Relaxed structures: Fd-3m LaRh2(111) on P-6m2 InSe(0001)

4 cells of LaRh2(111) on 7 of InSe(0001), with [01-1] along [5-4-10]; the film is strained by −1.3% and −1.3% in the plane and +1.2% along its normal. The learned potential PET-MAD placed the film on the substrate, for up to three pairs of terminations. DFT then relaxed up to 6 Å on each side of the interface, with the rest of the substrate held and the rest of the film rigid, and the same atoms of each slab alone.

The interface (56 In, 24 La, 48 Rh and 56 Se atoms), relaxed in r2SCAN+rVV10:
184
Lattice="-2.013 10.4598 0 -8.0519 -6.9732 0 0 0 60.48" pbc="T T F"
Se -8.047 -6.966 7.567
Se -6.034 -3.48 7.567
Se -8.047 0.007 7.567
Se -4.021 0.007 7.567
Se -6.034 3.493 7.567
Se -2.008 3.493 7.567
Se -4.021 6.98 7.567
In -8.047 -4.643 8.839
In -6.034 -1.156 8.839
In -2.008 -1.156 8.839
In -8.047 2.331 8.839
In -4.021 2.331 8.839
In -6.034 5.817 8.839
In -2.008 5.817 8.839
In -8.052 -4.649 11.629
In -6.039 -1.162 11.629
In -2.013 -1.162 11.629
In -8.052 2.324 11.629
In -4.026 2.324 11.629
In -6.039 5.811 11.629
In -2.013 5.811 11.629
Se -6.039 -3.487 12.896
Se -8.052 0 12.896
Se -4.026 0 12.896
Se 0 0 12.896
Se -6.039 3.487 12.896
Se -2.013 3.487 12.896
Se -4.026 6.973 12.896
Se -8.052 -2.324 16.018
Se -4.026 -2.324 16.018
Se -6.039 1.162 16.018
Se -2.013 1.162 16.018
Se -8.052 4.649 16.018
Se -4.026 4.649 16.018
Se -2.013 8.135 16.018
In -6.039 -3.487 17.286
In -8.052 0 17.286
In -4.026 0 17.286
In 0 0 17.286
In -6.039 3.487 17.286
In -2.013 3.487 17.286
In -4.026 6.973 17.286
In -6.039 -3.487 20.074
In -8.052 0 20.074
In -4.026 0 20.074
In 0 0 20.074
In -6.039 3.487 20.074
In -2.013 3.487 20.074
In -4.026 6.973 20.074
Se -8.052 -2.324 21.342
Se -4.026 -2.324 21.342
Se -6.039 1.162 21.342
Se -2.013 1.162 21.342
Se -8.052 4.649 21.342
Se -4.026 4.649 21.342
Se -2.013 8.135 21.342
Se -6.039 -3.487 24.463
Se -8.052 0 24.463
Se -4.026 0 24.463
Se 0 0 24.463
Se -6.039 3.487 24.463
Se -2.013 3.487 24.463
Se -4.026 6.973 24.463
In -8.052 -4.649 25.731
In -6.039 -1.162 25.731
In -2.013 -1.162 25.731
In -8.052 2.324 25.731
In -4.026 2.324 25.731
In -6.039 5.811 25.731
In -2.013 5.811 25.731
In -8.052 -4.649 28.519
In -6.039 -1.162 28.519
In -2.013 -1.162 28.519
In -8.052 2.324 28.519
In -4.026 2.324 28.519
In -6.039 5.811 28.519
In -2.013 5.811 28.519
Se -6.039 -3.487 29.787
Se -8.052 0 29.787
Se -4.026 0 29.787
Se 0 0 29.787
Se -6.039 3.487 29.787
Se -2.013 3.487 29.787
Se -4.026 6.973 29.787
Se -8.052 -2.324 32.908
Se -4.026 -2.324 32.908
Se -6.039 1.162 32.908
Se -2.013 1.162 32.908
Se -8.052 4.649 32.908
Se -4.026 4.649 32.908
Se -2.013 8.135 32.908
In 0 0 34.147
In -6.055 3.47 34.139
In -1.989 3.482 34.145
In -4.035 6.997 34.144
In -6.042 -3.495 34.228
In -8.058 0.004 34.226
In -4.018 0.003 34.222
In -1.974 3.251 36.946
In -10.049 3.499 36.944
In -6.211 3.612 36.936
In -3.799 7.114 36.939
In -6.024 -2.956 37.03
In -7.569 -0.253 37.027
In -4.463 -0.305 37.019
Se -3.989 4.663 38.064
Se -2.196 0.812 38.215
Se -8.225 4.989 38.213
Se -1.581 8.153 38.206
Se -8.293 -2.597 38.678
Se -3.591 -2.423 38.7
Se -6.09 1.546 38.65
Rh -7.023 -4.039 40.345
Rh -7.945 1.202 40.345
Rh -2.943 -0.615 40.355
Rh -3.956 4.666 40.458
La -5.973 -1.148 40.582
La -1.94 2.506 40.743
La -6.817 3.985 40.731
La -3.102 7.478 40.753
Rh -7.462 -5.527 42.478
Rh -5.45 -3.776 42.475
Rh -7.971 -2.868 42.507
Rh -3.479 -2.034 42.512
Rh -8.493 -0.288 42.496
Rh -1.435 -0.257 42.478
Rh -3.973 0.595 42.48
Rh -6.454 1.439 42.502
Rh -9.019 2.327 42.46
Rh -4.442 3.185 42.604
Rh -2.437 4.967 42.6
Rh -4.983 5.808 42.607
La -5.97 -1.164 44.096
La -1.936 2.307 44.15
La -7.001 4.069 44.146
La -2.94 7.572 44.156
Rh -9.993 3.492 44.731
Rh -8.969 -1.73 44.759
Rh -4.969 1.731 44.757
Rh -5.984 6.995 44.757
La -6.98 -4.054 45.258
La -2.957 -0.583 45.262
La -7.973 1.164 45.259
La -3.956 4.651 45.315
Rh -4.963 -2.321 46.966
Rh -7.479 -1.448 46.966
Rh -5.466 0.294 46.967
Rh -0.937 1.166 46.966
Rh -3.453 2.039 46.966
Rh -5.97 2.909 46.966
Rh -8.486 3.782 46.966
Rh -1.44 3.781 46.967
Rh -6.473 5.524 46.967
Rh -1.944 6.396 46.966
Rh -4.46 7.269 46.966
Rh -2.447 9.011 46.967
La -6.978 -4.067 48.604
La -2.952 -0.58 48.604
La -7.985 1.163 48.604
La -3.959 4.65 48.604
Rh -5.969 -1.161 49.246
Rh -1.943 2.326 49.246
Rh -6.976 4.069 49.246
Rh -2.95 7.556 49.246
La -8.99 -1.742 49.657
La -4.964 1.744 49.657
La -9.997 3.487 49.657
La -5.971 6.974 49.657
Rh -8.46 -4.351 51.397
Rh -6.477 -2.626 51.406
Rh -4.434 -0.864 51.397
Rh -6.982 0.026 51.401
Rh -9.466 0.879 51.397
Rh -2.451 0.86 51.406
Rh -7.484 2.604 51.406
Rh -2.956 3.512 51.401
Rh -5.44 4.366 51.397
Rh -7.989 5.255 51.401
Rh -3.458 6.09 51.406
Rh -3.963 8.742 51.401
La -8.997 -1.733 52.873
La -4.971 1.754 52.873
La -10.004 3.497 52.873
La -5.978 6.984 52.873

The strained slab of Fd-3m LaRh2(111) alone (24 La and 48 Rh atoms), relaxed in r2SCAN+rVV10:
72
Lattice="-2.013 10.4598 0 -8.0519 -6.9732 0 0 0 25.6" pbc="T T F"
Rh -6.943 -4.045 6.559
Rh -2.921 -0.561 6.559
Rh -7.949 1.191 6.559
Rh -3.916 4.671 6.559
La -5.945 -1.146 6.85
La -1.927 2.349 6.849
La -6.967 4.074 6.85
La -2.934 7.566 6.85
Rh -5.43 -3.764 8.648
Rh -7.963 -2.886 8.646
Rh -8.462 -0.283 8.65
Rh -1.405 -0.276 8.647
Rh -3.938 0.599 8.647
Rh -6.437 1.466 8.649
Rh -8.971 2.343 8.648
Rh -4.944 5.829 8.644
Rh -7.455 -5.512 8.651
Rh -3.429 -2.026 8.652
Rh -4.436 3.204 8.651
Rh -2.41 4.952 8.651
La -5.942 -1.15 10.296
La -1.915 2.336 10.295
La -6.947 4.082 10.296
La -2.922 7.568 10.295
Rh -8.956 -1.721 10.863
Rh -4.931 1.765 10.863
Rh -9.964 3.508 10.863
Rh -5.937 6.994 10.862
La -6.945 -4.049 11.425
La -2.92 -0.563 11.425
La -7.951 1.181 11.425
La -3.925 4.667 11.425
Rh -4.933 -2.311 13.101
Rh -7.449 -1.437 13.101
Rh -5.436 0.305 13.102
Rh -0.907 1.176 13.101
Rh -3.423 2.049 13.101
Rh -5.939 2.919 13.101
Rh -8.455 3.793 13.101
Rh -1.41 3.791 13.102
Rh -6.443 5.534 13.102
Rh -1.913 6.406 13.101
Rh -4.429 7.279 13.101
Rh -2.417 9.021 13.102
La -6.948 -4.056 14.739
La -2.922 -0.57 14.739
La -7.955 1.174 14.739
La -3.929 4.66 14.739
Rh -5.939 -1.151 15.381
Rh -1.913 2.336 15.381
Rh -6.945 4.079 15.381
Rh -2.919 7.566 15.381
La -8.96 -1.732 15.792
La -4.934 1.754 15.792
La -9.966 3.498 15.792
La -5.94 6.984 15.792
Rh -8.429 -4.34 17.532
Rh -6.447 -2.616 17.541
Rh -4.403 -0.854 17.532
Rh -6.952 0.036 17.536
Rh -9.436 0.889 17.532
Rh -2.421 0.871 17.541
Rh -7.453 2.614 17.541
Rh -2.926 3.522 17.536
Rh -5.41 4.376 17.532
Rh -7.958 5.266 17.536
Rh -3.427 6.101 17.541
Rh -3.932 8.752 17.536
La -8.967 -1.722 19.008
La -4.941 1.764 19.008
La -9.973 3.508 19.008
La -5.947 6.994 19.008

The interface (56 In, 24 La, 48 Rh and 56 Se atoms), relaxed in r2SCAN+rVV10:
184
Lattice="-2.013 10.4598 0 -8.0519 -6.9732 0 0 0 60.48" pbc="T T F"
Se -8.047 -6.966 7.377
Se -6.034 -3.48 7.377
Se -8.047 0.007 7.377
Se -4.021 0.007 7.377
Se -6.034 3.493 7.377
Se -2.008 3.493 7.377
Se -4.021 6.98 7.377
In -8.047 -4.643 8.649
In -6.034 -1.156 8.649
In -2.008 -1.156 8.649
In -8.047 2.331 8.649
In -4.021 2.331 8.649
In -6.034 5.817 8.649
In -2.008 5.817 8.649
In -8.052 -4.649 11.438
In -6.039 -1.162 11.438
In -2.013 -1.162 11.438
In -8.052 2.324 11.438
In -4.026 2.324 11.438
In -6.039 5.811 11.438
In -2.013 5.811 11.438
Se -6.039 -3.487 12.706
Se -8.052 0 12.706
Se -4.026 0 12.706
Se 0 0 12.706
Se -6.039 3.487 12.706
Se -2.013 3.487 12.706
Se -4.026 6.973 12.706
Se -8.052 -2.324 15.828
Se -4.026 -2.324 15.828
Se -6.039 1.162 15.828
Se -2.013 1.162 15.828
Se -8.052 4.649 15.828
Se -4.026 4.649 15.828
Se -2.013 8.135 15.828
In -6.039 -3.487 17.096
In -8.052 0 17.096
In -4.026 0 17.096
In 0 0 17.096
In -6.039 3.487 17.096
In -2.013 3.487 17.096
In -4.026 6.973 17.096
In -6.039 -3.487 19.883
In -8.052 0 19.883
In -4.026 0 19.883
In 0 0 19.883
In -6.039 3.487 19.883
In -2.013 3.487 19.883
In -4.026 6.973 19.883
Se -8.052 -2.324 21.151
Se -4.026 -2.324 21.151
Se -6.039 1.162 21.151
Se -2.013 1.162 21.151
Se -8.052 4.649 21.151
Se -4.026 4.649 21.151
Se -2.013 8.135 21.151
Se -6.039 -3.487 24.273
Se -8.052 0 24.273
Se -4.026 0 24.273
Se 0 0 24.273
Se -6.039 3.487 24.273
Se -2.013 3.487 24.273
Se -4.026 6.973 24.273
In -8.052 -4.649 25.541
In -6.039 -1.162 25.541
In -2.013 -1.162 25.541
In -8.052 2.324 25.541
In -4.026 2.324 25.541
In -6.039 5.811 25.541
In -2.013 5.811 25.541
In -8.052 -4.649 28.329
In -6.039 -1.162 28.329
In -2.013 -1.162 28.329
In -8.052 2.324 28.329
In -4.026 2.324 28.329
In -6.039 5.811 28.329
In -2.013 5.811 28.329
Se -6.039 -3.487 29.596
Se -8.052 0 29.596
Se -4.026 0 29.596
Se 0 0 29.596
Se -6.039 3.487 29.596
Se -2.013 3.487 29.596
Se -4.026 6.973 29.596
Se -8.052 -2.324 32.718
Se -4.026 -2.324 32.718
Se -6.039 1.162 32.718
Se -2.013 1.162 32.718
Se -8.052 4.649 32.718
Se -4.026 4.649 32.718
Se -2.013 8.135 32.718
In -10.046 3.482 33.916
In -6.058 3.486 33.916
In -2.002 3.499 33.894
In -8.064 -0.016 33.955
In -4.038 -0.016 34.02
In -4.007 6.983 34.06
In -5.989 -3.471 34.166
In -6.303 3.398 36.701
In -2.142 3.621 36.651
In -2.039 10.432 36.719
In -4.142 -0.549 36.801
In -8.202 -0.074 36.789
In -4.545 7.224 36.846
In -5.611 -3.114 37.096
Se -2.182 1.161 37.702
Se -4.272 4.624 37.845
Se -6.105 1.085 38.024
Se -2.16 8.134 38.112
Se -8.202 4.484 38.263
Se -8.607 -2.173 38.394
Se -3.409 -2.639 40.196
La -6.495 -3.414 40.318
La -2.905 5.682 40.345
La -7.759 2.185 40.411
La -2.457 0.409 40.572
Rh -4.474 -1.422 42.093
Rh -5.477 3.726 42.149
Rh -5.943 6.289 42.089
Rh -3.849 8.105 42.119
Rh -8.928 -2.296 42.178
Rh -6.94 -0.595 42.187
Rh -9.382 0.333 42.198
Rh -4.918 1.175 42.191
Rh -0.435 2.038 42.154
Rh -2.968 2.966 42.172
Rh -8.012 4.671 42.183
Rh -1.952 9.928 42.226
La -6.437 -3.19 43.754
La -2.417 0.271 43.85
La -7.419 2.013 43.79
La -3.463 5.52 43.751
Rh -5.419 -0.304 44.343
Rh -1.421 3.201 44.337
Rh -6.442 4.93 44.332
Rh -2.43 8.417 44.359
La -3.432 -2.63 44.861
La -4.423 2.619 44.94
La -7.436 -6.097 44.96
La -8.462 -0.881 44.957
Rh -5.438 -4.369 46.561
Rh -7.953 -3.496 46.561
Rh -5.941 -1.754 46.562
Rh -1.411 -0.883 46.561
Rh -3.927 -0.01 46.561
Rh -6.444 0.86 46.561
Rh -8.96 1.734 46.561
Rh -1.915 1.732 46.562
Rh -6.947 3.476 46.562
Rh -2.418 4.347 46.561
Rh -4.934 5.22 46.561
Rh -2.921 6.962 46.562
La -7.45 -6.117 48.236
La -3.424 -2.63 48.236
La -8.456 -0.887 48.236
La -4.43 2.6 48.236
Rh -6.442 -3.211 48.788
Rh -2.416 0.276 48.788
Rh -7.449 2.019 48.788
Rh -3.423 5.506 48.788
La -5.437 -0.308 49.425
La -1.411 3.179 49.425
La -6.443 4.922 49.425
La -2.417 8.409 49.425
Rh -6.933 -4.655 51.012
Rh -4.945 -2.921 51.012
Rh -7.442 -2.06 51.017
Rh -2.907 -1.169 51.012
Rh -7.94 0.575 51.012
Rh -0.919 0.566 51.012
Rh -3.416 1.426 51.017
Rh -5.951 2.309 51.012
Rh -8.449 3.17 51.017
Rh -3.914 4.061 51.012
Rh -1.925 5.795 51.012
Rh -4.423 6.656 51.017
La -5.436 -0.308 52.854
La -1.411 3.179 52.854
La -6.443 4.922 52.854
La -2.417 8.409 52.854
Rh -7.45 -6.11 53.072
Rh -3.424 -2.623 53.072
Rh -8.457 -0.88 53.072
Rh -4.431 2.607 53.072

The strained slab of Fd-3m LaRh2(111) alone (24 La and 48 Rh atoms), relaxed in r2SCAN+rVV10:
72
Lattice="-2.013 10.4598 0 -8.0519 -6.9732 0 0 0 25.6" pbc="T T F"
La -6.593 -3.055 6.602
La -2.576 0.431 6.602
La -7.613 2.168 6.599
La -3.576 5.654 6.6
Rh -8.386 -4.843 8.037
Rh -4.357 -1.357 8.037
Rh -9.39 0.387 8.032
Rh -5.367 3.873 8.035
Rh -6.957 -0.642 8.105
Rh -5.054 1.254 8.112
Rh -2.934 2.848 8.107
Rh -7.966 4.593 8.106
Rh -1.027 4.74 8.113
Rh -6.058 6.484 8.113
Rh -3.937 8.077 8.105
Rh -2.033 9.972 8.113
La -6.437 -3.189 9.812
La -2.408 0.298 9.813
La -7.441 2.04 9.811
La -3.415 5.529 9.812
Rh -5.416 -0.278 10.263
Rh -1.39 3.209 10.263
Rh -6.422 4.951 10.263
Rh -2.396 8.439 10.262
La -7.433 -6.088 10.885
La -3.409 -2.602 10.884
La -8.441 -0.857 10.884
La -4.415 2.629 10.884
Rh -5.417 -4.361 12.505
Rh -7.933 -3.488 12.504
Rh -5.921 -1.746 12.505
Rh -1.391 -0.875 12.505
Rh -3.907 -0.002 12.504
Rh -6.424 0.869 12.505
Rh -8.94 1.742 12.504
Rh -1.895 1.74 12.505
Rh -6.927 3.484 12.505
Rh -2.398 4.355 12.505
Rh -4.914 5.228 12.504
Rh -2.901 6.97 12.505
La -7.43 -6.108 14.18
La -3.404 -2.622 14.18
La -8.436 -0.879 14.18
La -4.41 2.608 14.18
Rh -6.422 -3.203 14.731
Rh -2.396 0.284 14.731
Rh -7.428 2.027 14.731
Rh -3.402 5.514 14.731
La -5.416 -0.3 15.369
La -1.391 3.187 15.369
La -6.423 4.93 15.369
La -2.397 8.417 15.369
Rh -6.913 -4.647 16.956
Rh -4.925 -2.913 16.956
Rh -7.422 -2.052 16.961
Rh -2.887 -1.16 16.956
Rh -7.92 0.583 16.956
Rh -0.899 0.574 16.956
Rh -3.396 1.434 16.961
Rh -5.931 2.317 16.956
Rh -8.428 3.178 16.961
Rh -3.894 4.069 16.956
Rh -1.905 5.803 16.956
Rh -4.402 6.664 16.961
La -5.416 -0.3 18.797
La -1.39 3.187 18.797
La -6.423 4.93 18.797
La -2.397 8.417 18.797
Rh -7.43 -6.101 19.015
Rh -3.404 -2.615 19.015
Rh -8.436 -0.872 19.015
Rh -4.41 2.615 19.015
